Relaxed structures from a DFT study of these cases:
- HfCl4 adsorbed on a full inhibitor layer of aniline (bound by aniline → aniline*; 1.8 per nm²) on bare Pt(111)
- the reaction HfCl4 → HfCl3* + Cl* at a full inhibitor layer of aniline (bound by aniline → aniline*; 1.8 per nm²) on bare Pt(111)
- the reaction [C6H6N]H* + HfCl4 → [C6H6N]HfCl3* + HCl at a full inhibitor layer of aniline (bound by aniline → aniline*; 1.8 per nm²) on bare Pt(111)
- HfCl4 adsorbed on a full inhibitor layer of aniline (bound by aniline → aniline*; 1.8 per nm²), less one molecule per cell, on bare Pt(111)

They can include metastable forms and reference structures, such as a clean host or a free molecule. Learned potentials proposed many of the starting structures, and made any amorphous part.

A slab (C18Cl4H21HfN3Pt100), relaxed in r2SCAN+rVV10 with the first 50 atoms held:
147
Lattice="13.878 0 0 -6.939 12.0187 0 0 0 27.5" pbc="T T F"
Pt 0 1.602 6
Pt 2.776 1.602 6
Pt 5.551 1.602 6
Pt 8.327 1.602 6
Pt 11.102 1.602 6
Pt -1.388 4.006 6
Pt 1.388 4.006 6
Pt 4.163 4.006 6
Pt 6.939 4.006 6
Pt 9.715 4.006 6
Pt -2.776 6.41 6
Pt 0 6.41 6
Pt 2.776 6.41 6
Pt 5.551 6.41 6
Pt 8.327 6.41 6
Pt -4.163 8.814 6
Pt -1.388 8.814 6
Pt 1.388 8.814 6
Pt 4.163 8.814 6
Pt 6.939 8.814 6
Pt -5.551 11.217 6
Pt -2.776 11.217 6
Pt 0 11.217 6
Pt 2.776 11.217 6
Pt 5.551 11.217 6
Pt 1.388 0.801 8.266
Pt 4.163 0.801 8.266
Pt 6.939 0.801 8.266
Pt 9.715 0.801 8.266
Pt 12.49 0.801 8.266
Pt 0 3.205 8.266
Pt 2.776 3.205 8.266
Pt 5.551 3.205 8.266
Pt 8.327 3.205 8.266
Pt 11.102 3.205 8.266
Pt -1.388 5.609 8.266
Pt 1.388 5.609 8.266
Pt 4.163 5.609 8.266
Pt 6.939 5.609 8.266
Pt 9.715 5.609 8.266
Pt -2.776 8.012 8.266
Pt 0 8.012 8.266
Pt 2.776 8.012 8.266
Pt 5.551 8.012 8.266
Pt 8.327 8.012 8.266
Pt -4.163 10.416 8.266
Pt -1.388 10.416 8.266
Pt 1.388 10.416 8.266
Pt 4.163 10.416 8.266
Pt 6.939 10.416 8.266
Pt 11.079 0.015 10.535
Pt -1.377 2.404 10.467
Pt 1.436 2.362 10.53
Pt 6.939 2.368 10.513
Pt 9.732 2.477 10.53
Pt 0.03 4.787 10.465
Pt 2.806 4.766 10.502
Pt 5.522 4.79 10.517
Pt 8.34 4.833 10.537
Pt -1.403 7.212 10.513
Pt 1.39 7.224 10.492
Pt 4.16 7.247 10.522
Pt 6.957 7.182 10.531
Pt -5.521 9.579 10.515
Pt 0.006 9.62 10.51
Pt 5.537 9.603 10.51
Pt -6.929 12.004 10.469
Pt 2.828 0.01 10.558
Pt 4.206 2.353 10.565
Pt -2.77 4.843 10.556
Pt -4.155 7.221 10.556
Pt 2.77 9.637 10.562
Pt -2.793 9.666 10.59
Pt -1.32 11.997 10.635
Pt 1.42 12.014 10.575
Pt 6.929 3.993 12.705
Pt 2.775 6.327 12.727
Pt -1.371 8.81 12.741
Pt -5.57 11.134 12.713
Pt -0.037 1.601 12.785
Pt 8.427 1.694 12.767
Pt 11.164 1.701 12.801
Pt -1.324 3.985 12.755
Pt 1.366 3.996 12.776
Pt 0.041 6.33 12.773
Pt 5.47 6.405 12.782
Pt 1.363 8.688 12.819
Pt 6.877 8.832 12.76
Pt 5.624 11.253 12.752
Pt 5.712 1.512 12.941
Pt 2.681 1.556 12.898
Pt 4.16 3.946 12.899
Pt -2.668 6.419 12.879
Pt 8.19 6.416 12.906
Pt 4.138 8.842 12.913
Pt 2.894 11.361 12.929
Pt 9.745 4.075 12.962
Pt -4.138 8.759 12.967
Pt 0.14 11.085 12.987
Pt -2.754 11.203 13.017
C 4.146 0.121 14.947
C 2.893 2.344 14.925
C 5.359 2.368 14.947
C 4.123 3.152 14.869
C 8.424 5.707 14.945
C -2.906 6.974 14.936
C -4.104 7.852 14.904
C 1.163 9.063 14.911
C 3.669 9.315 14.947
C 0.927 10.53 14.907
H 0.914 0.633 14.982
C 2.907 0.918 14.975
C 5.368 0.946 14.99
C 9.615 4.838 14.951
C 8.499 7.129 14.951
C 3.449 10.773 14.955
C 2.146 11.345 14.976
H -5.181 11.293 15.137
H 1.985 2.844 15.247
C -3.005 5.56 15.16
C 2.469 8.523 15.169
H 8.98 0.353 15.313
H 6.253 2.887 15.275
H 7.49 5.248 15.252
H -1.996 7.442 15.305
H 7.627 7.69 15.271
H 0.338 8.466 15.293
H 4.288 11.382 15.276
H 6.257 0.479 15.386
N 1.732 0.245 15.483
H 4.105 4.041 15.501
H 1.814 6.652 15.534
H 3.492 6.828 15.511
H 4.539 8.99 15.518
H -1.958 3.878 15.56
H 9.518 3.948 15.574
H -1.052 5.293 15.595
H -4.049 8.714 15.572
H 0.132 10.828 15.591
H -2.792 11.3 15.643
N -1.969 4.881 15.707
N 2.598 7.278 15.673
Cl 6.972 10.237 16.951
Cl -0.096 2.225 17.095
Hf 0.977 0.236 17.73
Cl 3.25 0.364 18.261
Cl 0.144 0.097 19.908

A slab (C18Cl4H21HfN3Pt100), relaxed in r2SCAN+rVV10 with the first 50 atoms held:
147
Lattice="13.878 0 0 -6.939 12.0187 0 0 0 27.5" pbc="T T F"
Pt 0 1.602 6
Pt 2.776 1.602 6
Pt 5.551 1.602 6
Pt 8.327 1.602 6
Pt 11.102 1.602 6
Pt -1.388 4.006 6
Pt 1.388 4.006 6
Pt 4.163 4.006 6
Pt 6.939 4.006 6
Pt 9.715 4.006 6
Pt -2.776 6.41 6
Pt 0 6.41 6
Pt 2.776 6.41 6
Pt 5.551 6.41 6
Pt 8.327 6.41 6
Pt -4.163 8.814 6
Pt -1.388 8.814 6
Pt 1.388 8.814 6
Pt 4.163 8.814 6
Pt 6.939 8.814 6
Pt -5.551 11.217 6
Pt -2.776 11.217 6
Pt 0 11.217 6
Pt 2.776 11.217 6
Pt 5.551 11.217 6
Pt 1.388 0.801 8.266
Pt 4.163 0.801 8.266
Pt 6.939 0.801 8.266
Pt 9.715 0.801 8.266
Pt 12.49 0.801 8.266
Pt 0 3.205 8.266
Pt 2.776 3.205 8.266
Pt 5.551 3.205 8.266
Pt 8.327 3.205 8.266
Pt 11.102 3.205 8.266
Pt -1.388 5.609 8.266
Pt 1.388 5.609 8.266
Pt 4.163 5.609 8.266
Pt 6.939 5.609 8.266
Pt 9.715 5.609 8.266
Pt -2.776 8.012 8.266
Pt 0 8.012 8.266
Pt 2.776 8.012 8.266
Pt 5.551 8.012 8.266
Pt 8.327 8.012 8.266
Pt -4.163 10.416 8.266
Pt -1.388 10.416 8.266
Pt 1.388 10.416 8.266
Pt 4.163 10.416 8.266
Pt 6.939 10.416 8.266
Pt 1.428 2.35 10.507
Pt -1.382 2.401 10.536
Pt 6.971 2.376 10.495
Pt 9.766 2.47 10.541
Pt -0.004 4.757 10.479
Pt 2.802 4.752 10.496
Pt 5.522 4.787 10.518
Pt 8.362 4.825 10.537
Pt -4.161 7.207 10.548
Pt -1.416 7.188 10.498
Pt 1.389 7.199 10.478
Pt 6.943 7.184 10.498
Pt 4.158 7.26 10.513
Pt -5.529 9.594 10.512
Pt 0.008 9.604 10.487
Pt 5.517 9.64 10.532
Pt -6.936 12.012 10.488
Pt 2.839 0.005 10.553
Pt 8.374 0.001 10.573
Pt 11.096 0.024 10.607
Pt 4.218 2.355 10.556
Pt -2.768 4.821 10.612
Pt 2.764 9.643 10.563
Pt -2.794 9.658 10.572
Pt -1.308 11.998 10.598
Pt 6.945 3.999 12.69
Pt 0.023 6.308 12.737
Pt 2.775 6.304 12.716
Pt -1.39 8.776 12.711
Pt 6.874 8.838 12.715
Pt -5.501 11.174 12.725
Pt 0.037 1.623 12.848
Pt 8.475 1.726 12.76
Pt 1.392 3.985 12.753
Pt 5.449 6.4 12.758
Pt 1.347 8.648 12.787
Pt 5.647 11.253 12.84
Pt 5.765 1.517 12.88
Pt 2.729 1.572 12.873
Pt 4.16 3.907 12.936
Pt -1.345 3.994 12.932
Pt -2.681 6.418 12.915
Pt 8.175 6.426 12.857
Pt -4.129 8.773 12.912
Pt 4.1 8.835 12.932
Pt 0.123 11.041 12.912
Pt 11.179 1.704 12.955
Pt -2.704 11.224 12.999
Pt 2.87 11.359 12.953
Pt 9.741 4.131 13.086
C -4.178 7.906 14.84
C 5.65 0.949 14.923
C 3.015 2.008 14.936
C 5.46 2.359 14.913
C 4.142 2.983 14.868
C 8.215 5.841 14.914
C -3.027 6.944 14.929
C 8.384 7.256 14.879
C 1.004 8.955 14.872
C 3.501 9.253 14.947
C 0.739 10.414 14.864
C 3.23 10.703 14.983
C 1.926 11.249 14.978
C -2.412 11.999 14.966
C 9.357 4.91 15.05
H 7.532 7.88 15.133
C 2.312 8.429 15.142
Hf -0.968 2.086 15.19
H 6.304 2.978 15.201
H 7.239 5.456 15.191
H 0.178 8.331 15.206
Cl 6.249 11.531 15.235
H 8.753 0.251 15.328
C 3.269 0.631 15.314
H 6.611 0.603 15.272
H 2.112 2.424 15.373
H -2.131 7.391 15.36
H 4.01 11.323 15.391
H 4.02 3.854 15.515
C 10.559 5.628 15.468
H 3.351 6.743 15.507
H -4.085 8.764 15.511
H -0.1 10.697 15.498
H 1.669 6.547 15.566
N 2.451 7.187 15.644
H 4.357 8.951 15.551
H -2.207 11.123 15.585
H 9.141 4.031 15.655
Cl 0.258 4.225 15.688
N -4.552 11.974 16.026
H -4.468 10.973 16.103
Cl 10.747 1.974 16.297
H 1.524 0.385 16.356
N -2.554 5.118 16.411
H -1.645 5.513 16.599
H 11.18 4.155 16.702
Cl 0.071 1.602 17.404

A slab (C18Cl4H21HfN3Pt100), relaxed in r2SCAN+rVV10 with the first 50 atoms held:
147
Lattice="13.878 0 0 -6.939 12.0187 0 0 0 27.5" pbc="T T F"
Pt 0 1.602 6
Pt 2.776 1.602 6
Pt 5.551 1.602 6
Pt 8.327 1.602 6
Pt 11.102 1.602 6
Pt -1.388 4.006 6
Pt 1.388 4.006 6
Pt 4.163 4.006 6
Pt 6.939 4.006 6
Pt 9.715 4.006 6
Pt -2.776 6.41 6
Pt 0 6.41 6
Pt 2.776 6.41 6
Pt 5.551 6.41 6
Pt 8.327 6.41 6
Pt -4.163 8.814 6
Pt -1.388 8.814 6
Pt 1.388 8.814 6
Pt 4.163 8.814 6
Pt 6.939 8.814 6
Pt -5.551 11.217 6
Pt -2.776 11.217 6
Pt 0 11.217 6
Pt 2.776 11.217 6
Pt 5.551 11.217 6
Pt 1.388 0.801 8.266
Pt 4.163 0.801 8.266
Pt 6.939 0.801 8.266
Pt 9.715 0.801 8.266
Pt 12.49 0.801 8.266
Pt 0 3.205 8.266
Pt 2.776 3.205 8.266
Pt 5.551 3.205 8.266
Pt 8.327 3.205 8.266
Pt 11.102 3.205 8.266
Pt -1.388 5.609 8.266
Pt 1.388 5.609 8.266
Pt 4.163 5.609 8.266
Pt 6.939 5.609 8.266
Pt 9.715 5.609 8.266
Pt -2.776 8.012 8.266
Pt 0 8.012 8.266
Pt 2.776 8.012 8.266
Pt 5.551 8.012 8.266
Pt 8.327 8.012 8.266
Pt -4.163 10.416 8.266
Pt -1.388 10.416 8.266
Pt 1.388 10.416 8.266
Pt 4.163 10.416 8.266
Pt 6.939 10.416 8.266
Pt -1.366 2.373 10.521
Pt 6.958 2.378 10.492
Pt 9.76 2.467 10.527
Pt 2.797 4.739 10.516
Pt -2.776 4.832 10.55
Pt 0.019 4.764 10.459
Pt 5.513 4.79 10.514
Pt 8.344 4.836 10.532
Pt -4.177 7.234 10.545
Pt -1.417 7.21 10.481
Pt 1.402 7.204 10.463
Pt 6.952 7.201 10.526
Pt 4.174 7.258 10.505
Pt -5.529 9.618 10.543
Pt 0.002 9.608 10.485
Pt 5.535 9.633 10.518
Pt -6.929 12.016 10.516
Pt 2.81 0.012 10.572
Pt 11.082 0.017 10.577
Pt 4.199 2.346 10.556
Pt 1.407 2.378 10.587
Pt 2.772 9.643 10.553
Pt -2.808 9.667 10.582
Pt -1.325 11.996 10.599
Pt 1.424 12.012 10.577
Pt 8.45 1.711 12.745
Pt 6.933 4.004 12.691
Pt -0.004 6.343 12.683
Pt 2.799 6.329 12.685
Pt -1.4 8.796 12.721
Pt -1.37 3.997 12.753
Pt -2.711 6.435 12.836
Pt 5.466 6.403 12.768
Pt 1.361 8.65 12.762
Pt 6.875 8.865 12.754
Pt -5.554 11.177 12.804
Pt 5.754 1.497 12.877
Pt 2.703 1.561 12.899
Pt 11.157 1.705 12.937
Pt 4.165 3.894 12.92
Pt 1.355 3.979 12.854
Pt 8.177 6.436 12.896
Pt 4.129 8.86 12.907
Pt 0.125 11.023 12.921
Pt 5.621 11.26 12.855
Pt -0.008 1.601 12.981
Pt 9.731 4.094 12.981
Pt -4.145 8.776 12.971
Pt -2.733 11.221 13.009
Pt 2.876 11.366 12.958
C 5.643 0.923 14.924
C 3.032 2.031 14.939
C 5.481 2.337 14.908
C 4.173 2.984 14.859
C 8.344 5.741 14.942
C -2.924 6.885 14.894
C 8.482 7.158 14.94
C -4.089 7.823 14.886
C 1.113 8.89 14.851
C 3.596 9.303 14.924
C 0.779 10.342 14.858
C 9.498 4.824 14.987
C 3.254 10.732 14.961
C 1.925 11.226 14.97
C -2.435 11.993 14.977
Hf 12.563 0.865 15.131
H 6.336 2.942 15.191
Cl 1.048 4.735 15.155
H 7.385 5.328 15.237
H 7.634 7.762 15.248
H 0.325 8.234 15.215
C 2.451 8.447 15.177
H 8.718 0.214 15.344
H 6.6 0.557 15.268
C 3.258 0.652 15.315
C -3.112 5.497 15.265
H -2.004 7.322 15.277
H 2.126 2.458 15.354
H 4.06 3.868 15.489
H 4.48 9.058 15.511
H -0.073 10.589 15.491
H 3.963 11.328 15.521
H 9.341 3.92 15.573
H -3.985 8.67 15.568
H -2.245 11.115 15.597
H 1.954 6.533 15.695
H 3.616 6.918 15.72
N 2.666 7.265 15.743
N -2.152 4.827 15.884
H -1.192 5.156 15.877
N 2.352 0.003 16.026
H 11.604 3.832 16.043
H -4.572 11.015 16.073
Cl 6.331 10.834 16.234
H 1.484 0.458 16.285
Cl 10.626 1.689 16.378
Cl -0.002 2.115 16.705

A slab (C18Cl4H21HfN3Pt100), relaxed in r2SCAN+rVV10 with the first 50 atoms held:
147
Lattice="13.878 0 0 -6.939 12.0187 0 0 0 27.5" pbc="T T F"
Pt 0 1.602 6
Pt 2.776 1.602 6
Pt 5.551 1.602 6
Pt 8.327 1.602 6
Pt 11.102 1.602 6
Pt -1.388 4.006 6
Pt 1.388 4.006 6
Pt 4.163 4.006 6
Pt 6.939 4.006 6
Pt 9.715 4.006 6
Pt -2.776 6.41 6
Pt 0 6.41 6
Pt 2.776 6.41 6
Pt 5.551 6.41 6
Pt 8.327 6.41 6
Pt -4.163 8.814 6
Pt -1.388 8.814 6
Pt 1.388 8.814 6
Pt 4.163 8.814 6
Pt 6.939 8.814 6
Pt -5.551 11.217 6
Pt -2.776 11.217 6
Pt 0 11.217 6
Pt 2.776 11.217 6
Pt 5.551 11.217 6
Pt 1.388 0.801 8.266
Pt 4.163 0.801 8.266
Pt 6.939 0.801 8.266
Pt 9.715 0.801 8.266
Pt 12.49 0.801 8.266
Pt 0 3.205 8.266
Pt 2.776 3.205 8.266
Pt 5.551 3.205 8.266
Pt 8.327 3.205 8.266
Pt 11.102 3.205 8.266
Pt -1.388 5.609 8.266
Pt 1.388 5.609 8.266
Pt 4.163 5.609 8.266
Pt 6.939 5.609 8.266
Pt 9.715 5.609 8.266
Pt -2.776 8.012 8.266
Pt 0 8.012 8.266
Pt 2.776 8.012 8.266
Pt 5.551 8.012 8.266
Pt 8.327 8.012 8.266
Pt -4.163 10.416 8.266
Pt -1.388 10.416 8.266
Pt 1.388 10.416 8.266
Pt 4.163 10.416 8.266
Pt 6.939 10.416 8.266
Pt 1.413 2.336 10.511
Pt 4.201 2.348 10.546
Pt -1.369 2.385 10.513
Pt 6.954 2.375 10.486
Pt 9.759 2.474 10.526
Pt 0.01 4.779 10.472
Pt 2.803 4.758 10.495
Pt 5.52 4.802 10.503
Pt 8.349 4.843 10.525
Pt -4.162 7.234 10.545
Pt -1.392 7.186 10.538
Pt 1.378 7.196 10.498
Pt 6.946 7.217 10.509
Pt 4.155 7.268 10.507
Pt -5.523 9.615 10.541
Pt -0.002 9.6 10.495
Pt 5.525 9.641 10.518
Pt 6.941 12.003 10.517
Pt 11.082 0.025 10.571
Pt -2.777 4.834 10.573
Pt 2.761 9.643 10.551
Pt -2.797 9.657 10.589
Pt -4.119 12.015 10.582
Pt -1.327 11.99 10.605
Pt 1.418 12.012 10.569
Pt 8.442 1.724 12.736
Pt 1.39 3.943 12.723
Pt 6.927 4.01 12.671
Pt 2.793 6.323 12.716
Pt -1.408 8.8 12.744
Pt 6.864 8.886 12.747
Pt -1.365 3.985 12.78
Pt 0.021 6.299 12.824
Pt 5.455 6.428 12.751
Pt 1.359 8.656 12.781
Pt -5.551 11.182 12.806
Pt 5.749 1.501 12.873
Pt 0.01 1.614 12.923
Pt 2.717 1.577 12.886
Pt 11.146 1.717 12.931
Pt 4.166 3.929 12.888
Pt -2.723 6.43 12.874
Pt 8.16 6.449 12.861
Pt 4.122 8.883 12.906
Pt 0.118 11.03 12.924
Pt 5.621 11.285 12.871
Pt 2.868 11.385 12.931
Pt 9.712 4.11 13.007
Pt -4.147 8.776 12.975
Pt -2.745 11.233 13.034
C 4.205 3.066 14.832
C 5.612 0.958 14.926
C 3.037 2.153 14.916
C 5.494 2.377 14.887
C 8.206 5.775 14.905
C -3.023 6.84 14.921
C 8.393 7.188 14.91
C -4.161 7.817 14.884
C 1.156 8.943 14.872
C 3.637 9.374 14.92
C 0.811 10.39 14.861
C 3.281 10.801 14.94
C 4.446 0.045 14.986
C 9.331 4.823 14.991
C 1.949 11.286 14.954
Hf 12.544 1.066 15.111
H 6.366 2.958 15.169
H 7.225 5.397 15.174
Cl 0.269 5.735 15.179
H 7.552 7.816 15.189
C 2.503 8.515 15.201
H 8.737 0.279 15.313
H 6.556 0.567 15.278
C 3.215 0.77 15.3
H 2.134 2.613 15.302
H -2.106 7.25 15.338
H 0.377 8.291 15.25
C 10.578 5.48 15.368
H 4.129 3.951 15.467
H 4.531 9.149 15.5
H -0.041 10.635 15.496
H 4 11.412 15.465
H 9.116 3.924 15.568
H -4.047 8.662 15.567
H -2.336 11.199 15.633
H 1.988 6.654 15.812
H 3.687 7.005 15.769
N 2.738 7.35 15.794
N 2.29 0.164 16.031
H -4.69 11.176 16.064
N -2.462 4.843 16.155
H 1.436 0.651 16.269
H -1.511 5.191 16.251
Cl 6.308 11.104 16.32
H 11.257 3.859 16.357
Cl 10.607 1.714 16.471
Cl -0.013 2.535 16.476

A slab (C18H21N3Pt100), relaxed in r2SCAN+rVV10 with the first 50 atoms held:
142
Lattice="13.878 0 0 -6.939 12.0187 0 0 0 22.5" pbc="T T F"
Pt 0 1.602 6
Pt 2.776 1.602 6
Pt 5.551 1.602 6
Pt 8.327 1.602 6
Pt 11.102 1.602 6
Pt -1.388 4.006 6
Pt 1.388 4.006 6
Pt 4.163 4.006 6
Pt 6.939 4.006 6
Pt 9.715 4.006 6
Pt -2.776 6.41 6
Pt 0 6.41 6
Pt 2.776 6.41 6
Pt 5.551 6.41 6
Pt 8.327 6.41 6
Pt -4.163 8.814 6
Pt -1.388 8.814 6
Pt 1.388 8.814 6
Pt 4.163 8.814 6
Pt 6.939 8.814 6
Pt -5.551 11.217 6
Pt -2.776 11.217 6
Pt 0 11.217 6
Pt 2.776 11.217 6
Pt 5.551 11.217 6
Pt 1.388 0.801 8.266
Pt 4.163 0.801 8.266
Pt 6.939 0.801 8.266
Pt 9.715 0.801 8.266
Pt 12.49 0.801 8.266
Pt 0 3.205 8.266
Pt 2.776 3.205 8.266
Pt 5.551 3.205 8.266
Pt 8.327 3.205 8.266
Pt 11.102 3.205 8.266
Pt -1.388 5.609 8.266
Pt 1.388 5.609 8.266
Pt 4.163 5.609 8.266
Pt 6.939 5.609 8.266
Pt 9.715 5.609 8.266
Pt -2.776 8.012 8.266
Pt 0 8.012 8.266
Pt 2.776 8.012 8.266
Pt 5.551 8.012 8.266
Pt 8.327 8.012 8.266
Pt -4.163 10.416 8.266
Pt -1.388 10.416 8.266
Pt 1.388 10.416 8.266
Pt 4.163 10.416 8.266
Pt 6.939 10.416 8.266
Pt 11.08 0.012 10.534
Pt -1.376 2.4 10.466
Pt 1.432 2.36 10.525
Pt 6.941 2.371 10.509
Pt 9.734 2.48 10.53
Pt 0.029 4.785 10.464
Pt 2.805 4.761 10.502
Pt 5.52 4.789 10.518
Pt 8.339 4.836 10.537
Pt -1.405 7.209 10.516
Pt 1.39 7.221 10.491
Pt 4.159 7.244 10.522
Pt 6.955 7.185 10.534
Pt -5.521 9.59 10.527
Pt 0.007 9.616 10.508
Pt 5.537 9.602 10.51
Pt -6.927 12.001 10.472
Pt 2.825 0.008 10.566
Pt 4.207 2.352 10.559
Pt -2.772 4.846 10.555
Pt -4.158 7.225 10.556
Pt 2.769 9.634 10.561
Pt -2.793 9.666 10.59
Pt -1.32 11.995 10.629
Pt 1.421 12.012 10.571
Pt -1.326 3.975 12.748
Pt 6.925 3.992 12.704
Pt 2.771 6.316 12.724
Pt -1.377 8.81 12.739
Pt -5.573 11.161 12.748
Pt -0.031 1.596 12.788
Pt 8.421 1.69 12.761
Pt 11.164 1.693 12.8
Pt 1.363 3.987 12.779
Pt 0.039 6.322 12.775
Pt 5.464 6.396 12.783
Pt 1.359 8.676 12.82
Pt 6.881 8.841 12.763
Pt 5.621 11.252 12.753
Pt 5.705 1.515 12.929
Pt 2.682 1.568 12.891
Pt 4.143 3.931 12.911
Pt -2.672 6.415 12.884
Pt 8.184 6.417 12.904
Pt 4.139 8.834 12.908
Pt 2.889 11.355 12.923
Pt 9.743 4.065 12.958
Pt -4.148 8.771 12.959
Pt 0.135 11.08 12.971
Pt -2.757 11.213 13.017
C 2.888 2.243 14.926
C 5.353 2.37 14.941
C 4.089 3.104 14.871
C 9.641 4.854 14.937
C 8.438 5.705 14.939
C -2.913 7.015 14.934
C 8.491 7.128 14.941
C -4.121 7.874 14.896
C 1.139 9.062 14.913
C 3.646 9.303 14.936
C 0.909 10.528 14.898
C 3.431 10.762 14.945
C 4.219 0.08 14.965
C 5.414 0.949 14.975
C 2.13 11.34 14.966
C 2.956 0.824 15.105
C -2.984 5.597 15.12
H 7.511 5.232 15.248
C 2.442 8.514 15.151
H 8.968 0.35 15.298
H 1.972 2.723 15.263
H 6.234 2.922 15.252
H -2.007 7.494 15.296
H 7.608 7.673 15.259
H 0.312 8.467 15.291
H 4.271 11.372 15.262
H 6.329 0.516 15.352
H -1.897 3.937 15.415
H 3.453 6.807 15.438
H -5.106 11.201 15.366
H 0.994 0.609 15.488
H 4.04 3.991 15.505
H -1.025 5.352 15.48
H 1.785 6.643 15.484
H 4.508 8.97 15.512
H 9.566 3.968 15.569
H -4.077 8.734 15.567
H 0.111 10.833 15.577
H -2.654 11.244 15.641
N 1.888 0.157 15.652
N -1.925 4.923 15.662
N 2.571 7.261 15.653

A slab (C18Cl3H20HfN3Pt100), relaxed in r2SCAN+rVV10 with the first 50 atoms held:
145
Lattice="13.878 0 0 -6.939 12.0187 0 0 0 27.5" pbc="T T F"
Pt 0 1.602 6
Pt 2.776 1.602 6
Pt 5.551 1.602 6
Pt 8.327 1.602 6
Pt 11.102 1.602 6
Pt -1.388 4.006 6
Pt 1.388 4.006 6
Pt 4.163 4.006 6
Pt 6.939 4.006 6
Pt 9.715 4.006 6
Pt -2.776 6.41 6
Pt 0 6.41 6
Pt 2.776 6.41 6
Pt 5.551 6.41 6
Pt 8.327 6.41 6
Pt -4.163 8.814 6
Pt -1.388 8.814 6
Pt 1.388 8.814 6
Pt 4.163 8.814 6
Pt 6.939 8.814 6
Pt -5.551 11.217 6
Pt -2.776 11.217 6
Pt 0 11.217 6
Pt 2.776 11.217 6
Pt 5.551 11.217 6
Pt 1.388 0.801 8.266
Pt 4.163 0.801 8.266
Pt 6.939 0.801 8.266
Pt 9.715 0.801 8.266
Pt 12.49 0.801 8.266
Pt 0 3.205 8.266
Pt 2.776 3.205 8.266
Pt 5.551 3.205 8.266
Pt 8.327 3.205 8.266
Pt 11.102 3.205 8.266
Pt -1.388 5.609 8.266
Pt 1.388 5.609 8.266
Pt 4.163 5.609 8.266
Pt 6.939 5.609 8.266
Pt 9.715 5.609 8.266
Pt -2.776 8.012 8.266
Pt 0 8.012 8.266
Pt 2.776 8.012 8.266
Pt 5.551 8.012 8.266
Pt 8.327 8.012 8.266
Pt -4.163 10.416 8.266
Pt -1.388 10.416 8.266
Pt 1.388 10.416 8.266
Pt 4.163 10.416 8.266
Pt 6.939 10.416 8.266
Pt 11.078 0.007 10.53
Pt -1.378 2.395 10.466
Pt 1.426 2.356 10.519
Pt 6.937 2.371 10.506
Pt 9.731 2.478 10.529
Pt 0.025 4.788 10.46
Pt 2.799 4.762 10.496
Pt 5.518 4.786 10.515
Pt 8.339 4.836 10.535
Pt -1.405 7.213 10.515
Pt 1.391 7.234 10.511
Pt 4.159 7.239 10.517
Pt 6.956 7.185 10.531
Pt -5.52 9.589 10.529
Pt 0.02 9.612 10.533
Pt 5.535 9.597 10.51
Pt 6.949 11.996 10.473
Pt 2.823 0.002 10.568
Pt 4.2 2.349 10.553
Pt -2.772 4.844 10.552
Pt -4.158 7.226 10.555
Pt 2.767 9.63 10.569
Pt -2.789 9.665 10.593
Pt -1.324 11.991 10.625
Pt 1.419 12.012 10.563
Pt -1.334 3.967 12.744
Pt 6.926 3.992 12.702
Pt 2.779 6.294 12.726
Pt -1.379 8.813 12.744
Pt -0.041 1.586 12.787
Pt 8.41 1.685 12.757
Pt 11.156 1.683 12.796
Pt 1.354 3.977 12.769
Pt 0.03 6.311 12.762
Pt 5.469 6.389 12.775
Pt 6.882 8.837 12.764
Pt -5.578 11.156 12.753
Pt 5.611 11.24 12.753
Pt 5.682 1.534 12.924
Pt 2.669 1.561 12.885
Pt 4.134 3.926 12.897
Pt -2.677 6.412 12.876
Pt 8.188 6.415 12.902
Pt 1.375 8.648 12.905
Pt 4.144 8.816 12.905
Pt 2.879 11.345 12.912
Pt 9.737 4.059 12.952
Pt -4.148 8.767 12.965
Pt 0.119 11.117 12.956
Pt -2.761 11.217 13.027
C 2.854 2.25 14.916
C 5.314 2.408 14.942
C 4.044 3.125 14.865
C 9.628 4.838 14.934
C 8.43 5.697 14.937
C -2.913 6.99 14.932
C 8.492 7.12 14.945
C -4.116 7.855 14.901
C 3.509 9.234 14.883
C 0.86 10.662 14.906
C 3.395 10.702 14.93
C 4.21 0.103 14.97
C 5.392 0.991 14.974
H 2.864 6.597 15.044
C 2.225 8.52 15.028
C 0.974 9.2 14.96
C 2.142 11.379 14.957
C 2.939 0.833 15.11
C -2.994 5.571 15.125
H 7.5 5.23 15.245
H 9.062 0.391 15.297
H 1.934 2.722 15.25
H 6.188 2.971 15.25
H -2.006 7.461 15.297
H 7.611 7.668 15.265
H 0.1 8.655 15.3
H 4.278 11.243 15.254
H 6.312 0.58 15.356
H -1.913 3.902 15.42
H -5.106 11.198 15.398
H 0.981 0.606 15.518
H 3.978 4.017 15.487
H -1.038 5.324 15.525
H 4.3 8.825 15.513
H 9.545 3.951 15.563
N 2.258 7.232 15.597
H -4.063 8.714 15.572
H 0.097 11.033 15.59
N 1.881 0.161 15.66
N -1.943 4.889 15.658
H -2.648 11.272 15.651
Hf 1.625 6.752 17.414
Cl 1.809 4.448 17.576
Cl -0.558 7.487 17.772
Cl 3.046 7.83 18.904
